Relaxed crystal structures

HgCd2Se2S (Cmc21), relaxed in HSE06+D3:
{"group": "Cmc2_1", "cell": {"a": 12.681, "b": 7.318, "c": 6.919}, "sites": [["Hg", "4a", 0, 0.1592, 0], ["Cd", "8b", 0.1619, 0.3279, 0.4828], ["Se", "8b", 0.1658, 0.3328, 0.8619], ["S", "4a", 0, 0.1638, 0.3657]]}

Hg2CdTe2S (Cmc21), relaxed in HSE06+D3:
{"group": "Cmc2_1", "cell": {"a": 13.205, "b": 7.593, "c": 7.239}, "sites": [["Hg", "8b", 0.1569, 0.179, 0], ["Cd", "4a", 0, 0.3585, 0.4569], ["Te", "8b", 0.1614, 0.1714, 0.6139], ["S", "4a", 0, 0.3433, 0.1102]]}

Ag2GeSeS2 (Cmc21), relaxed in HSE06+D3:
{"group": "Cmc2_1", "cell": {"a": 11.758, "b": 7.04, "c": 6.564}, "sites": [["Ag", "8b", 0.1652, 0.1395, 0], ["Ge", "4a", 0, 0.336, 0.4582], ["Se", "4a", 0, 0.3467, 0.8291], ["S", "8b", 0.1568, 0.194, 0.3755]]}

Li2SnSeS2 (Cmc21), relaxed in HSE06+D3:
{"group": "Cmc2_1", "cell": {"a": 11.886, "b": 6.823, "c": 6.466}, "sites": [["Li", "8b", 0.1798, 0.1511, 0], ["Sn", "4a", 0, 0.3162, 0.4709], ["Se", "4a", 0, 0.3208, 0.8699], ["S", "8b", 0.1677, 0.1693, 0.3637]]}

Li2SiS3 (Cmc21), relaxed in HSE06+D3:
{"group": "Cmc2_1", "cell": {"a": 11.376, "b": 6.602, "c": 5.872}, "sites": [["Li", "8b", 0.1657, 0.1536, 0], ["Si", "4a", 0, 0.3353, 0.4897], ["S", "4a", 0, 0.3554, 0.8643], ["S", "8b", 0.1539, 0.1915, 0.3984]]}
